Relaxed structures from a DFT study of the midpoint of the slip by 1/6[11-2] on (111) in Cu (Fm-3m)

They can include metastable forms and reference structures, such as a clean host or a free molecule. Learned potentials proposed many of the starting structures, and made any amorphous part.

The alloy (Cu72), relaxed in r2SCAN with the slip held at 50% of its length:
72
Lattice="7.5852 -4.3793 0 0 8.7586 0 -0.6321 0.3649 12.4422" pbc="T T T"
Cu 5.689 -3.284 1.181
Cu 1.896 -1.095 1.181
Cu 4.425 -1.095 1.181
Cu 6.953 -1.095 1.181
Cu 0.632 1.095 1.181
Cu 3.16 1.095 1.181
Cu 5.689 1.095 1.181
Cu 1.896 3.284 1.181
Cu 4.425 3.284 1.181
Cu 6.953 3.284 1.181
Cu 0.632 5.474 1.181
Cu 3.16 5.474 1.181
Cu 4.425 -2.555 3.246
Cu 6.953 -2.555 3.246
Cu 0.632 -0.365 3.246
Cu 3.16 -0.365 3.246
Cu 5.689 -0.365 3.246
Cu 1.896 1.825 3.246
Cu 4.425 1.825 3.246
Cu 6.953 1.825 3.246
Cu 0.632 4.014 3.246
Cu 3.16 4.014 3.246
Cu 5.689 4.014 3.246
Cu 1.896 6.204 3.246
Cu 6.953 -4.014 5.311
Cu 3.16 -1.825 5.311
Cu 5.689 -1.825 5.311
Cu 1.896 0.365 5.311
Cu 4.425 0.365 5.311
Cu 6.953 0.365 5.311
Cu 0.632 2.555 5.311
Cu 3.16 2.555 5.311
Cu 5.689 2.555 5.311
Cu 1.896 4.744 5.311
Cu 4.425 4.744 5.311
Cu 0.632 6.934 5.311
Cu 5.689 -3.284 7.376
Cu 1.896 -1.095 7.376
Cu 4.425 -1.095 7.376
Cu 6.953 -1.095 7.376
Cu 0.632 1.095 7.376
Cu 3.16 1.095 7.376
Cu 5.689 1.095 7.376
Cu 1.896 3.284 7.376
Cu 4.425 3.284 7.376
Cu 6.953 3.284 7.376
Cu 0.632 5.474 7.376
Cu 3.16 5.474 7.376
Cu 4.425 -2.555 9.44
Cu 6.953 -2.555 9.44
Cu 0.632 -0.365 9.44
Cu 3.16 -0.365 9.44
Cu 5.689 -0.365 9.44
Cu 1.896 1.825 9.44
Cu 4.425 1.825 9.44
Cu 6.953 1.825 9.44
Cu 0.632 4.014 9.44
Cu 3.16 4.014 9.44
Cu 5.689 4.014 9.44
Cu 1.896 6.204 9.44
Cu 6.953 -4.014 11.505
Cu 3.16 -1.825 11.505
Cu 5.689 -1.825 11.505
Cu 1.896 0.365 11.505
Cu 4.425 0.365 11.505
Cu 6.953 0.365 11.505
Cu 0.632 2.555 11.505
Cu 3.16 2.555 11.505
Cu 5.689 2.555 11.505
Cu 1.896 4.744 11.505
Cu 4.425 4.744 11.505
Cu 0.632 6.934 11.505
